Relaxed structures from a DFT study of an S vacancy near the interface of amorphous HfO2 on monolayer WS2

They can include metastable forms and reference structures, such as a clean host or a free molecule. Learned potentials proposed many of the starting structures, and made any amorphous part.

A periodic cell (H8Hf46O96S31W16), relaxed in r2SCAN+rVV10:
197
Lattice="12.6808 0 0 0 10.9819 0 0 0 19.6542" pbc="T T T"
S 1.232 1.327 1.522
S 4.406 1.324 1.51
S 7.603 1.328 1.491
S 10.775 1.357 1.546
S 2.811 4.072 1.523
S 6.003 4.076 1.485
S 9.231 4.138 1.535
S 12.312 4.141 1.542
S 1.169 6.822 1.531
S 4.394 6.834 1.52
S 7.671 6.827 1.515
S 12.317 9.508 1.524
S 2.82 9.565 1.523
S 6.018 9.56 1.537
S 9.226 9.523 1.552
W 7.596 3.175 3.049
W 6.017 5.908 3.049
W 2.822 0.417 3.086
W 6.009 0.42 3.072
W 9.179 0.422 3.076
W 12.342 0.398 3.09
W 1.237 3.165 3.095
W 4.42 3.162 3.066
W 10.769 3.201 3.112
W 2.818 5.904 3.078
W 9.236 5.946 3.115
W 12.29 5.944 3.133
W 1.229 8.635 3.088
W 7.609 8.635 3.085
W 10.78 8.565 3.113
W 4.418 8.652 3.084
S 1.232 1.321 4.649
S 4.421 1.335 4.638
S 7.586 1.35 4.628
S 10.748 1.334 4.648
S 2.846 4.077 4.643
S 6.013 4.085 4.609
S 4.431 6.81 4.627
S 7.601 6.803 4.639
S 9.205 9.542 4.617
S 12.331 9.539 4.644
S 2.83 9.561 4.647
S 6.014 9.569 4.646
S 9.154 4.109 4.651
S 12.358 4.115 4.676
S 1.242 6.804 4.665
S 10.747 6.813 4.717
H 8.992 10.115 6.713
H 11.234 7.449 7.036
O 2.474 2.046 7.23
H 9.006 3.426 7.177
O 12.05 2.589 7.344
O 11.895 10.678 7.291
O 12.123 7.531 7.405
O 9.14 10.798 7.377
H 6.284 5.445 7.451
Hf 10.713 1.21 7.567
O 1.591 4.78 7.625
O 6.694 6.32 7.575
O 3.635 6.644 7.642
O 5.324 3.897 7.799
O 4.306 9.81 7.837
O 8.934 2.829 7.942
O 1.904 9.794 7.99
Hf 3.096 0.54 8.336
O 5.165 1.114 8.277
Hf 3.593 4.752 8.287
Hf 1.035 2.87 8.35
O 11.015 4.998 8.368
Hf 12.65 9.306 8.437
O 7.559 8.989 8.498
Hf 0.106 5.837 8.591
Hf 6.585 2.612 8.678
Hf 3.256 8.237 8.662
Hf 5.974 10.225 8.869
O 1.3 7.526 9.086
O 7.494 0.697 9.27
O 1.036 1.134 9.318
Hf 7.198 7.055 9.285
O 9.113 6.449 9.443
O 10.699 8.864 9.438
Hf 9.092 10.073 9.432
O 10.462 0.736 9.466
O 2.982 3.214 9.589
O 7.466 4.432 9.58
Hf 9.601 4.417 9.634
O 5.292 8.102 9.6
O 0.602 4.275 9.929
O 3.7 5.577 10.169
O 3.166 0.199 10.341
O 0.446 9.717 10.388
O 5.943 2.563 10.543
O 12.183 6.561 10.468
O 11.122 3.209 10.6
O 3.058 8.307 10.797
O 5.788 10.59 10.803
O 8.435 8.555 10.874
O 8.556 2.677 11.029
Hf 10.209 7.369 10.966
O 6.502 6.249 11.123
Hf 1.167 0.544 11.213
Hf 0.882 7.946 11.204
Hf 10.308 1.589 11.344
Hf 4.616 6.982 11.333
O 8.872 10.948 11.339
Hf 7.099 1.09 11.45
O 10.251 5.354 11.406
Hf 2.932 4.018 11.451
Hf 6.843 4.187 11.578
Hf 12.197 4.693 11.658
Hf 4.036 10.204 11.88
O 1.518 5.468 11.982
O 1.792 2.327 12.11
O 12.044 0.784 12.225
O 11.638 8.283 12.153
O 4.878 4.297 12.291
O 5.247 8.622 12.509
O 2.077 10.268 12.518
Hf 8.264 9.32 12.787
O 9.285 7.417 13.014
O 4.544 0.652 13.072
O 6.858 2.466 13.062
O 8.198 4.707 13.056
O 1.515 7.912 13.064
O 3.765 6.583 13.18
O 7.141 10.904 13.208
O 9.811 1.724 13.325
O 12.313 3.603 13.391
O 9.961 9.856 13.546
O 2.792 4.054 13.696
O 12.201 6.175 13.669
Hf 1.801 6.1 14.015
Hf 11.068 7.965 14.086
Hf 11.188 0.388 14.165
Hf 1.341 2.623 14.164
O 6.033 5.986 14.22
Hf 8.544 3.049 14.307
Hf 8.068 6.314 14.417
Hf 5.046 7.787 14.363
O 7.203 8.347 14.423
Hf 1.619 9.479 14.411
Hf 5.905 0.921 14.473
Hf 4.649 4.502 14.465
O 12.261 9.612 14.583
O 1.729 0.574 14.695
O 3.574 9.13 14.863
O 4.801 2.541 15.157
Hf 11.577 4.807 15.192
O 10.008 6.196 15.155
O 0.954 4.592 15.345
O 12.456 1.792 15.375
O 1.394 7.56 15.408
O 10.196 3.3 15.488
O 7.828 4.56 15.538
O 3.446 5.842 15.509
O 7.533 1.824 15.563
O 5.724 10.325 15.689
O 10.193 0.572 15.838
O 9.931 8.743 15.9
O 2.285 2.629 16.133
O 12 6.592 16.417
O 5.263 7.826 16.394
O 7.871 6.96 16.502
O 5.311 4.537 16.631
Hf 7.102 8.924 16.616
Hf 1.298 0.755 16.743
O 1.659 9.704 16.672
Hf 3.914 9.544 16.874
Hf 11.235 2.126 17.064
Hf 4.252 2.5 17.123
Hf 10.181 7.141 17.127
O 11.842 4.127 17.183
O 8.092 10.561 17.189
O 3.361 0.566 17.324
Hf 1.246 4.022 17.315
Hf 0.842 7.761 17.271
O 12.084 0.157 17.438
Hf 7.219 5.104 17.357
Hf 10.27 10.213 17.377
Hf 7.761 1.592 17.532
Hf 3.827 6.025 17.476
O 3.085 7.948 17.831
O 5.816 1.605 17.949
O 1.641 5.959 17.88
O 0.564 2.253 18.038
O 11.612 8.487 17.962
O 3.269 4.036 18.079
O 9.759 1.311 18.221
O 7.848 3.473 18.176
O 5.671 9.477 18.166
O 9.195 5.696 18.265
O 8.96 8.54 18.272
O 5.699 6.136 18.544
H 5.862 10.351 18.542
H 9.571 4.902 18.662
H 5.861 6.946 19.043
H 8.852 8.381 19.216

A periodic cell (H8Hf46O96S31W16, charge +1, net moment 1 μB), relaxed in r2SCAN+rVV10:
197
Lattice="12.6808 0 0 0 10.9819 0 0 0 19.6542" pbc="T T T"
S 1.208 1.287 1.531
S 4.384 1.284 1.519
S 7.58 1.292 1.502
S 2.788 4.035 1.534
S 5.982 4.044 1.493
S 9.206 4.106 1.54
S 12.288 4.108 1.549
S 1.145 6.785 1.545
S 4.375 6.795 1.532
S 7.651 6.793 1.525
S 2.795 9.523 1.535
S 5.995 9.52 1.546
S 12.291 9.467 1.536
S 10.75 1.319 1.551
S 9.203 9.485 1.566
W 2.798 0.378 3.094
W 5.985 0.381 3.077
W 9.156 0.387 3.082
W 12.317 0.362 3.095
W 1.211 3.125 3.1
W 4.396 3.125 3.07
W 7.574 3.142 3.052
W 10.743 3.167 3.112
W 2.797 5.866 3.086
W 5.995 5.873 3.056
W 9.214 5.913 3.121
W 12.261 5.909 3.139
W 10.755 8.53 3.125
W 1.201 8.596 3.1
W 4.395 8.614 3.093
W 7.587 8.599 3.095
S 4.399 1.298 4.639
S 7.565 1.315 4.628
S 10.726 1.303 4.647
S 2.821 4.035 4.643
S 5.992 4.048 4.611
S 4.409 6.771 4.63
S 7.581 6.767 4.646
S 9.181 9.511 4.627
S 1.209 1.285 4.65
S 9.132 4.076 4.653
S 12.331 4.077 4.676
S 1.216 6.764 4.67
S 10.723 6.777 4.729
S 2.806 9.521 4.652
S 5.992 9.532 4.651
S 12.304 9.507 4.652
H 9.017 10.113 6.732
H 11.179 7.453 7.13
O 2.468 2.04 7.2
H 9.037 3.437 7.189
O 12.062 2.589 7.313
O 11.894 10.676 7.271
O 12.102 7.537 7.399
O 9.145 10.819 7.374
H 6.297 5.455 7.461
Hf 10.724 1.214 7.59
O 1.599 4.79 7.608
O 6.709 6.332 7.563
O 3.638 6.66 7.622
O 5.33 3.911 7.787
O 4.311 9.823 7.826
O 8.954 2.828 7.942
O 1.908 9.805 7.975
Hf 3.1 0.549 8.331
O 5.171 1.125 8.267
Hf 1.04 2.878 8.336
Hf 3.602 4.768 8.285
O 11.019 5.004 8.358
Hf 12.654 9.312 8.435
O 7.567 9.003 8.492
Hf 0.111 5.844 8.589
Hf 6.59 2.622 8.68
Hf 3.261 8.249 8.655
Hf 5.979 10.236 8.868
O 1.302 7.54 9.069
O 7.5 0.71 9.268
O 1.038 1.145 9.307
Hf 7.206 7.068 9.282
O 9.12 6.459 9.44
O 10.703 8.87 9.429
Hf 9.096 10.082 9.439
O 10.485 0.732 9.479
O 2.985 3.22 9.569
O 7.474 4.439 9.572
Hf 9.609 4.426 9.636
O 5.298 8.113 9.591
O 0.607 4.283 9.914
O 3.708 5.585 10.16
O 3.168 0.206 10.333
O 0.45 9.727 10.38
O 5.945 2.576 10.541
O 12.192 6.569 10.464
O 11.13 3.216 10.595
O 3.061 8.313 10.788
O 5.793 10.603 10.799
O 8.442 8.565 10.871
O 8.562 2.69 11.03
Hf 10.216 7.377 10.967
O 6.508 6.26 11.116
Hf 1.169 0.554 11.207
Hf 0.889 7.956 11.2
Hf 4.621 6.993 11.33
O 8.877 10.96 11.341
Hf 10.314 1.602 11.353
Hf 2.941 4.021 11.444
O 10.26 5.362 11.403
Hf 7.103 1.102 11.451
Hf 6.85 4.2 11.576
Hf 12.207 4.699 11.654
Hf 4.042 10.217 11.877
O 1.53 5.471 11.973
O 1.798 2.338 12.101
O 11.646 8.294 12.149
O 12.052 0.794 12.23
O 4.885 4.311 12.286
O 5.25 8.633 12.504
O 2.08 10.28 12.512
Hf 8.274 9.333 12.787
O 9.293 7.428 13.013
O 4.551 0.667 13.067
O 6.863 2.479 13.062
O 8.203 4.72 13.058
O 1.521 7.922 13.058
O 3.774 6.594 13.18
O 7.146 10.914 13.207
O 9.818 1.734 13.331
O 12.319 3.61 13.388
O 9.97 9.868 13.55
O 2.801 4.06 13.689
O 12.209 6.183 13.66
Hf 1.81 6.108 14.008
Hf 11.08 7.974 14.083
Hf 11.196 0.398 14.169
Hf 1.35 2.632 14.161
O 6.04 5.997 14.225
Hf 8.551 3.063 14.307
Hf 8.074 6.327 14.417
Hf 5.055 7.8 14.359
O 7.21 8.361 14.422
Hf 1.629 9.491 14.405
Hf 5.91 0.935 14.469
Hf 4.657 4.511 14.46
O 12.27 9.621 14.588
O 1.738 0.585 14.695
O 3.586 9.148 14.86
O 4.812 2.555 15.162
Hf 11.586 4.818 15.185
O 10.015 6.208 15.154
O 0.962 4.601 15.34
O 12.467 1.804 15.381
O 1.415 7.57 15.402
O 10.204 3.312 15.491
O 7.838 4.573 15.546
O 3.451 5.842 15.51
O 7.539 1.837 15.562
O 5.736 10.344 15.695
O 10.201 0.587 15.846
O 9.934 8.759 15.906
O 2.297 2.642 16.135
O 12.009 6.614 16.399
O 5.272 7.842 16.393
O 7.877 6.977 16.506
O 5.318 4.55 16.645
Hf 7.114 8.944 16.607
Hf 1.308 0.767 16.744
O 1.67 9.716 16.671
Hf 3.923 9.556 16.871
Hf 11.245 2.142 17.065
Hf 4.261 2.512 17.127
Hf 10.19 7.151 17.122
O 11.852 4.145 17.184
O 8.102 10.576 17.208
O 3.369 0.579 17.332
Hf 1.255 4.035 17.31
Hf 0.852 7.774 17.261
O 12.093 0.173 17.45
Hf 7.221 5.122 17.357
Hf 10.282 10.224 17.379
Hf 7.771 1.611 17.527
Hf 3.834 6.035 17.473
O 3.098 7.961 17.839
O 1.647 5.973 17.883
O 5.827 1.616 17.962
O 0.576 2.27 18.046
O 11.626 8.495 17.966
O 3.277 4.047 18.094
O 9.767 1.338 18.233
O 7.843 3.492 18.194
O 5.683 9.493 18.172
O 9.206 5.712 18.276
O 8.977 8.549 18.282
H 5.876 10.38 18.515
H 9.588 4.896 18.621
O 5.703 6.176 18.559
H 5.862 7.049 18.941
H 8.874 8.348 19.217

A periodic cell (H8Hf46O96S31W16, charge +2), relaxed in r2SCAN+rVV10:
197
Lattice="12.6808 0 0 0 10.9819 0 0 0 19.6542" pbc="T T T"
S 1.224 1.321 1.537
S 4.398 1.317 1.527
S 7.592 1.327 1.51
S 2.804 4.068 1.547
S 5.995 4.078 1.503
S 9.217 4.14 1.546
S 4.391 6.826 1.544
S 7.664 6.823 1.531
S 12.306 9.495 1.54
S 2.808 9.553 1.545
S 10.763 1.351 1.552
S 12.302 4.141 1.558
S 1.161 6.813 1.558
S 9.218 9.514 1.565
S 6.007 9.552 1.552
W 2.812 0.409 3.101
W 5.997 0.413 3.081
W 9.17 0.418 3.078
W 12.33 0.394 3.095
W 1.225 3.156 3.107
W 4.411 3.157 3.079
W 7.587 3.175 3.056
W 10.755 3.198 3.113
W 2.813 5.898 3.098
W 6.008 5.906 3.065
W 9.228 5.947 3.124
W 12.275 5.939 3.146
W 1.212 8.626 3.108
W 4.408 8.646 3.1
W 7.602 8.632 3.094
W 10.767 8.56 3.125
S 4.415 1.329 4.643
S 7.583 1.346 4.626
S 10.739 1.333 4.643
S 2.834 4.063 4.649
S 6.009 4.08 4.617
S 4.425 6.804 4.638
S 7.598 6.802 4.65
S 9.198 9.546 4.624
S 1.223 1.317 4.651
S 9.148 4.11 4.655
S 12.341 4.105 4.68
S 1.228 6.794 4.677
S 10.736 6.81 4.731
S 12.314 9.539 4.651
S 2.82 9.552 4.655
S 6.01 9.564 4.652
H 9.05 10.101 6.749
O 2.46 2.027 7.177
H 9.059 3.435 7.199
H 11.139 7.444 7.188
O 12.063 2.578 7.288
O 11.876 10.662 7.253
O 12.08 7.529 7.392
O 9.136 10.829 7.373
H 6.304 5.444 7.46
O 6.722 6.321 7.547
Hf 10.721 1.211 7.611
O 1.592 4.784 7.595
O 3.632 6.655 7.602
O 5.326 3.903 7.774
O 4.304 9.816 7.819
O 8.967 2.812 7.94
O 1.9 9.798 7.959
Hf 3.093 0.539 8.327
O 5.163 1.117 8.258
Hf 1.034 2.873 8.33
Hf 3.599 4.763 8.278
O 11.011 4.996 8.35
Hf 12.645 9.305 8.429
O 7.564 8.998 8.488
Hf 0.104 5.837 8.586
Hf 3.254 8.241 8.646
Hf 6.583 2.612 8.681
Hf 5.973 10.228 8.865
O 1.292 7.537 9.055
O 7.495 0.705 9.268
O 1.027 1.137 9.295
Hf 7.203 7.063 9.276
O 9.114 6.45 9.44
O 10.694 8.86 9.421
Hf 9.091 10.074 9.445
O 10.494 0.715 9.492
O 2.972 3.206 9.548
O 7.471 4.422 9.565
Hf 9.605 4.418 9.638
O 5.292 8.103 9.58
O 0.595 4.272 9.9
O 3.704 5.571 10.15
O 3.158 0.196 10.326
O 0.441 9.721 10.372
O 5.936 2.568 10.539
O 12.19 6.561 10.461
O 11.126 3.205 10.592
O 3.054 8.301 10.777
O 5.784 10.595 10.794
O 8.437 8.557 10.87
O 8.556 2.682 11.035
Hf 10.211 7.367 10.968
O 6.502 6.25 11.104
Hf 1.158 0.545 11.201
Hf 0.883 7.952 11.195
Hf 4.615 6.983 11.324
O 8.872 10.953 11.343
Hf 10.308 1.595 11.364
Hf 2.94 4.004 11.441
O 10.257 5.352 11.402
Hf 7.094 1.093 11.453
Hf 6.846 4.192 11.574
Hf 12.205 4.689 11.654
Hf 4.035 10.209 11.874
O 1.529 5.449 11.966
O 1.792 2.328 12.092
O 11.64 8.287 12.148
O 12.047 0.783 12.238
O 4.88 4.303 12.282
O 5.241 8.622 12.497
O 2.07 10.269 12.504
Hf 8.27 9.323 12.789
O 9.288 7.419 13.012
O 4.543 0.659 13.063
O 6.855 2.47 13.063
O 8.196 4.711 13.06
O 1.516 7.908 13.052
O 3.77 6.583 13.177
O 7.137 10.903 13.206
O 9.812 1.723 13.339
O 12.312 3.595 13.386
O 12.204 6.168 13.65
O 9.964 9.857 13.558
O 2.8 4.044 13.683
Hf 1.808 6.095 14.002
Hf 11.078 7.963 14.082
Hf 11.191 0.385 14.177
Hf 1.346 2.619 14.158
O 6.035 5.985 14.227
Hf 8.544 3.053 14.31
Hf 8.069 6.316 14.418
Hf 5.049 7.788 14.355
O 7.204 8.352 14.422
Hf 1.626 9.479 14.4
Hf 5.902 0.926 14.467
Hf 4.654 4.497 14.457
O 12.267 9.608 14.593
O 1.733 0.575 14.693
O 3.585 9.143 14.856
O 4.81 2.546 15.167
Hf 11.582 4.807 15.178
O 10.009 6.197 15.154
O 0.957 4.589 15.334
O 12.463 1.794 15.387
O 1.422 7.558 15.396
O 10.199 3.301 15.495
O 3.446 5.823 15.509
O 7.533 1.824 15.564
O 7.834 4.563 15.552
O 5.734 10.339 15.705
O 10.195 0.579 15.859
O 9.926 8.752 15.916
O 2.294 2.631 16.137
O 12.007 6.614 16.383
O 5.266 7.831 16.392
O 7.871 6.969 16.511
Hf 7.11 8.938 16.603
Hf 1.305 0.757 16.743
O 5.314 4.539 16.655
O 1.669 9.705 16.668
Hf 3.918 9.545 16.869
Hf 11.243 2.135 17.067
Hf 4.257 2.501 17.131
Hf 10.187 7.138 17.119
O 11.848 4.14 17.183
O 8.1 10.563 17.23
O 3.366 0.568 17.338
Hf 1.251 4.026 17.305
Hf 0.852 7.764 17.253
Hf 7.213 5.114 17.359
Hf 10.281 10.21 17.388
O 12.091 0.163 17.458
Hf 7.767 1.602 17.526
Hf 3.83 6.023 17.469
O 3.096 7.951 17.844
O 1.643 5.963 17.884
O 5.826 1.606 17.973
O 11.63 8.479 17.972
O 0.571 2.263 18.051
O 3.272 4.035 18.104
O 9.765 1.331 18.249
O 7.835 3.484 18.206
O 5.68 9.476 18.18
O 9.203 5.705 18.286
O 8.987 8.533 18.3
H 5.877 10.369 18.506
H 9.588 4.875 18.593
O 5.695 6.18 18.571
H 5.848 7.082 18.885
H 8.886 8.274 19.22

A periodic cell (H8Hf46O96S31W16), relaxed in HSE06+D3(BJ):
197
Lattice="12.6808 0 0 0 10.9819 0 0 0 19.6542" pbc="T T T"
S 1.352 1.28 1.546
S 4.486 1.262 1.534
S 7.676 1.252 1.505
S 10.888 1.264 1.534
S 6.076 4.012 1.507
S 9.295 4.004 1.501
S 12.506 4.072 1.548
S 10.955 6.75 1.527
S 7.676 6.759 1.507
S 12.505 9.44 1.537
S 2.883 4.075 1.58
S 4.41 6.766 1.58
S 2.903 9.443 1.565
S 6.072 9.485 1.558
S 9.299 9.498 1.553
W 7.684 3.098 3.038
W 9.285 5.839 3.04
W 2.916 0.343 3.098
W 6.088 0.349 3.077
W 12.463 0.332 3.083
W 9.274 0.36 3.064
W 1.347 3.115 3.122
W 4.507 3.104 3.083
W 10.878 3.116 3.069
W 6.087 5.838 3.065
W 12.523 5.877 3.126
W 1.355 8.504 3.131
W 4.49 8.574 3.123
W 7.68 8.574 3.073
W 10.908 8.563 3.075
W 2.868 5.871 3.16
S 1.333 1.253 4.642
S 4.511 1.269 4.634
S 7.68 1.281 4.605
S 10.852 1.274 4.612
S 6.114 4.01 4.604
S 9.268 4.018 4.592
S 7.696 6.74 4.603
S 10.865 6.726 4.614
S 6.109 9.502 4.643
S 9.287 9.482 4.586
S 12.48 9.479 4.633
S 2.951 4.027 4.674
S 12.434 4.049 4.65
S 4.517 6.728 4.662
S 1.348 6.756 4.737
S 2.9 9.491 4.665
H 9.025 10.123 6.689
H 11.218 7.466 7.01
O 2.454 2.069 7.239
H 8.983 3.437 7.153
O 12.026 2.599 7.349
O 11.865 10.685 7.273
O 12.098 7.552 7.384
O 9.121 10.805 7.357
H 6.269 5.474 7.459
Hf 10.694 1.219 7.555
O 1.569 4.801 7.632
O 6.695 6.337 7.57
O 3.603 6.66 7.662
O 5.299 3.928 7.815
O 4.277 9.837 7.84
O 8.911 2.849 7.918
O 1.877 9.817 7.976
Hf 3.064 0.561 8.335
O 5.141 1.136 8.274
Hf 1.011 2.894 8.349
Hf 3.567 4.771 8.307
O 10.979 5.04 8.354
Hf 12.624 9.323 8.425
O 7.53 9.017 8.505
Hf 0.075 5.861 8.585
Hf 6.558 2.637 8.677
Hf 3.222 8.267 8.651
Hf 5.947 10.257 8.863
O 1.26 7.56 9.075
O 7.468 0.715 9.263
O 1.027 1.159 9.318
Hf 7.172 7.086 9.279
O 10.675 8.879 9.426
Hf 9.07 10.091 9.422
O 10.434 0.753 9.451
O 9.076 6.468 9.452
O 2.937 3.251 9.605
O 7.458 4.426 9.583
Hf 9.584 4.442 9.624
O 5.267 8.121 9.59
O 0.536 4.296 9.903
O 3.69 5.579 10.194
O 3.143 0.217 10.339
O 0.421 9.746 10.377
O 5.927 2.58 10.544
O 12.173 6.583 10.467
O 11.08 3.232 10.603
O 3.031 8.323 10.773
O 5.765 10.606 10.795
O 8.426 8.576 10.873
O 8.528 2.682 11.041
Hf 10.191 7.387 10.957
O 6.465 6.257 11.101
Hf 1.151 0.566 11.209
Hf 0.856 7.981 11.197
Hf 10.28 1.605 11.337
Hf 4.592 7.016 11.318
O 8.85 10.964 11.329
Hf 7.078 1.105 11.446
O 10.238 5.38 11.393
Hf 2.939 4.027 11.479
Hf 6.828 4.197 11.58
Hf 12.178 4.71 11.649
Hf 4.02 10.237 11.879
O 1.499 5.452 11.984
O 1.783 2.34 12.12
O 11.619 8.298 12.142
O 12.023 0.81 12.212
O 4.875 4.283 12.317
O 5.199 8.641 12.508
O 2.058 10.283 12.508
Hf 8.255 9.342 12.784
O 9.267 7.442 13.013
O 1.508 7.923 13.049
O 4.541 0.682 13.058
O 6.853 2.474 13.062
O 8.174 4.727 13.061
O 3.756 6.581 13.168
O 7.12 10.915 13.197
O 9.799 1.745 13.317
O 12.303 3.631 13.387
O 9.948 9.878 13.539
O 2.778 4.071 13.706
O 12.187 6.201 13.679
Hf 1.779 6.115 14.006
Hf 11.048 7.993 14.074
Hf 11.175 0.411 14.152
Hf 1.321 2.645 14.164
O 6.019 6.009 14.226
Hf 8.534 3.071 14.303
Hf 8.053 6.338 14.424
Hf 5.021 7.797 14.356
O 7.179 8.365 14.413
Hf 1.601 9.493 14.401
Hf 5.896 0.949 14.462
Hf 4.633 4.528 14.47
O 12.248 9.637 14.551
O 1.703 0.586 14.69
O 3.554 9.144 14.858
O 4.788 2.56 15.161
Hf 11.566 4.834 15.194
O 9.999 6.233 15.157
O 0.939 4.607 15.346
O 12.44 1.81 15.364
O 1.349 7.58 15.393
O 10.187 3.327 15.472
O 7.818 4.588 15.539
O 3.428 5.876 15.503
O 7.521 1.847 15.557
O 5.705 10.352 15.679
O 10.185 0.591 15.826
O 9.954 8.759 15.894
O 2.262 2.641 16.131
O 5.238 7.861 16.388
O 11.985 6.576 16.459
O 7.848 6.996 16.503
O 5.285 4.565 16.625
Hf 7.061 8.958 16.608
Hf 1.283 0.77 16.733
O 1.644 9.719 16.659
Hf 3.888 9.556 16.866
Hf 11.223 2.136 17.052
Hf 4.231 2.507 17.12
Hf 10.176 7.167 17.134
O 11.829 4.124 17.178
O 8.078 10.575 17.176
O 3.338 0.582 17.32
Hf 1.224 4.032 17.316
Hf 0.828 7.77 17.264
O 12.068 0.179 17.429
Hf 7.201 5.127 17.353
Hf 10.261 10.233 17.362
Hf 7.745 1.609 17.524
Hf 3.798 6.033 17.474
O 3.058 7.96 17.821
O 5.8 1.62 17.94
O 1.629 5.97 17.891
O 0.552 2.261 18.029
O 11.616 8.509 17.953
O 3.247 4.045 18.071
O 9.74 1.33 18.204
O 7.817 3.49 18.161
O 5.639 9.525 18.159
O 9.171 5.709 18.25
O 8.98 8.572 18.276
O 5.664 6.134 18.548
H 5.814 10.412 18.5
H 9.541 4.92 18.651
H 5.829 6.903 19.098
H 8.895 8.474 19.226

A periodic cell (H8Hf46O96S31W16, charge -1, net moment 1 μB), relaxed in HSE06+D3(BJ):
197
Lattice="12.6808 0 0 0 10.9819 0 0 0 19.6542" pbc="T T T"
S 1.355 1.35 1.544
S 7.682 1.336 1.489
S 10.896 1.339 1.53
S 4.489 1.352 1.521
S 6.079 4.093 1.494
S 9.303 4.08 1.501
S 12.507 4.12 1.532
S 7.683 6.839 1.487
S 10.972 6.796 1.524
S 2.924 9.544 1.539
S 12.539 9.521 1.533
S 6.083 9.58 1.537
S 9.312 9.578 1.526
S 2.867 4.151 1.56
S 4.4 6.86 1.558
W 9.276 0.435 3.049
W 7.686 3.178 3.028
W 6.085 5.925 3.043
W 9.283 5.917 3.035
W 10.917 8.637 3.047
W 7.687 8.658 3.047
W 2.931 0.428 3.091
W 6.096 0.438 3.061
W 12.466 0.406 3.083
W 1.343 3.179 3.118
W 4.507 3.193 3.066
W 10.88 3.182 3.071
W 12.527 5.886 3.135
W 2.831 5.961 3.119
W 1.411 8.629 3.146
W 4.503 8.674 3.102
S 1.339 1.324 4.637
S 10.847 1.337 4.612
S 4.523 1.364 4.62
S 7.685 1.361 4.593
S 6.112 4.102 4.585
S 9.263 4.098 4.587
S 4.505 6.816 4.625
S 7.688 6.828 4.582
S 10.857 6.817 4.598
S 6.124 9.588 4.623
S 9.297 9.552 4.557
S 12.463 9.553 4.62
S 2.95 4.122 4.65
S 12.432 4.092 4.663
S 1.34 6.846 4.718
S 2.944 9.596 4.671
H 9.015 10.111 6.67
H 11.33 7.452 6.859
H 8.956 3.42 7.145
O 2.465 2.061 7.265
O 11.872 10.681 7.3
O 12.018 2.588 7.385
H 6.268 5.455 7.44
O 12.133 7.534 7.383
O 9.122 10.772 7.359
Hf 10.686 1.205 7.531
O 1.566 4.778 7.649
O 6.696 6.313 7.58
O 3.612 6.631 7.678
O 5.301 3.9 7.823
O 8.893 2.839 7.917
O 4.277 9.811 7.856
O 1.879 9.793 7.992
Hf 3.066 0.537 8.339
O 5.142 1.11 8.283
Hf 3.566 4.742 8.303
Hf 1.012 2.873 8.364
O 10.98 5.019 8.369
Hf 12.626 9.303 8.425
O 7.529 8.991 8.514
Hf 0.073 5.842 8.584
Hf 6.561 2.614 8.676
Hf 3.223 8.239 8.658
Hf 5.949 10.232 8.866
O 1.266 7.531 9.095
O 7.468 0.69 9.267
O 1.033 1.136 9.329
Hf 7.171 7.06 9.283
O 10.414 0.747 9.44
O 10.679 8.86 9.436
Hf 9.073 10.07 9.415
O 9.075 6.443 9.46
O 2.942 3.23 9.62
O 7.455 4.405 9.592
Hf 9.583 4.419 9.627
O 5.268 8.094 9.6
O 0.54 4.276 9.917
O 3.688 5.558 10.198
O 3.146 0.195 10.346
O 0.423 9.721 10.383
O 5.931 2.554 10.546
O 12.168 6.562 10.471
O 11.08 3.211 10.611
O 3.035 8.303 10.783
O 5.768 10.579 10.8
O 8.427 8.553 10.878
O 8.529 2.658 11.042
Hf 10.191 7.366 10.959
O 6.466 6.232 11.11
Hf 1.154 0.541 11.216
Hf 0.856 7.956 11.202
Hf 10.281 1.579 11.331
Hf 4.593 6.989 11.323
O 8.851 10.938 11.329
Hf 7.08 1.08 11.447
O 10.235 5.358 11.399
Hf 2.933 4.012 11.483
Hf 6.825 4.171 11.584
Hf 12.175 4.691 11.652
Hf 4.021 10.208 11.882
O 1.494 5.438 11.992
O 1.782 2.317 12.127
O 11.619 8.273 12.149
O 12.021 0.785 12.21
O 4.872 4.258 12.319
O 5.203 8.615 12.514
O 2.061 10.258 12.514
Hf 8.252 9.316 12.786
O 9.265 7.417 13.017
O 4.54 0.65 13.066
O 6.852 2.448 13.065
O 8.175 4.7 13.063
O 1.507 7.901 13.056
O 3.754 6.558 13.172
O 7.122 10.892 13.2
O 9.797 1.72 13.314
O 12.303 3.612 13.391
O 9.945 9.852 13.54
O 2.773 4.052 13.711
O 12.185 6.181 13.689
Hf 1.777 6.095 14.015
Hf 11.044 7.97 14.08
Hf 11.171 0.389 14.153
Hf 1.317 2.624 14.168
O 6.017 5.984 14.223
Hf 8.532 3.044 14.307
Hf 8.051 6.311 14.427
Hf 5.021 7.773 14.362
O 7.179 8.337 14.417
Hf 1.598 9.47 14.408
Hf 5.896 0.92 14.469
Hf 4.63 4.507 14.476
O 12.245 9.616 14.55
O 1.699 0.563 14.691
O 3.55 9.116 14.864
O 4.783 2.532 15.156
Hf 11.563 4.811 15.203
O 9.998 6.207 15.161
O 12.434 1.786 15.362
O 0.937 4.586 15.353
O 1.337 7.558 15.401
O 10.185 3.302 15.471
O 7.813 4.561 15.537
O 3.427 5.86 15.505
O 7.52 1.819 15.561
O 5.702 10.319 15.678
O 10.182 0.563 15.825
O 9.951 8.73 15.895
O 2.255 2.617 16.131
O 5.235 7.831 16.391
O 11.981 6.547 16.473
O 7.846 6.964 16.502
O 5.282 4.541 16.61
Hf 7.058 8.923 16.623
Hf 1.28 0.746 16.735
O 1.639 9.695 16.662
Hf 3.886 9.531 16.872
Hf 11.22 2.109 17.055
Hf 4.227 2.484 17.118
Hf 10.172 7.143 17.143
O 11.825 4.096 17.177
O 8.074 10.548 17.168
O 3.336 0.558 17.312
Hf 1.22 4.008 17.325
Hf 0.824 7.747 17.276
O 12.065 0.153 17.421
Hf 7.202 5.097 17.359
Hf 10.256 10.209 17.369
Hf 7.74 1.577 17.533
Hf 3.796 6.011 17.482
O 3.05 7.935 17.814
O 5.794 1.598 17.929
O 1.627 5.947 17.89
O 11.607 8.491 17.949
O 0.545 2.233 18.024
O 3.244 4.022 18.06
O 9.738 1.294 18.199
O 7.822 3.458 18.151
O 9.16 5.684 18.245
O 5.634 9.491 18.157
O 8.966 8.547 18.272
O 5.66 6.078 18.541
H 5.809 10.356 18.545
H 9.525 4.933 18.719
H 5.805 6.715 19.244
H 8.867 8.454 19.222
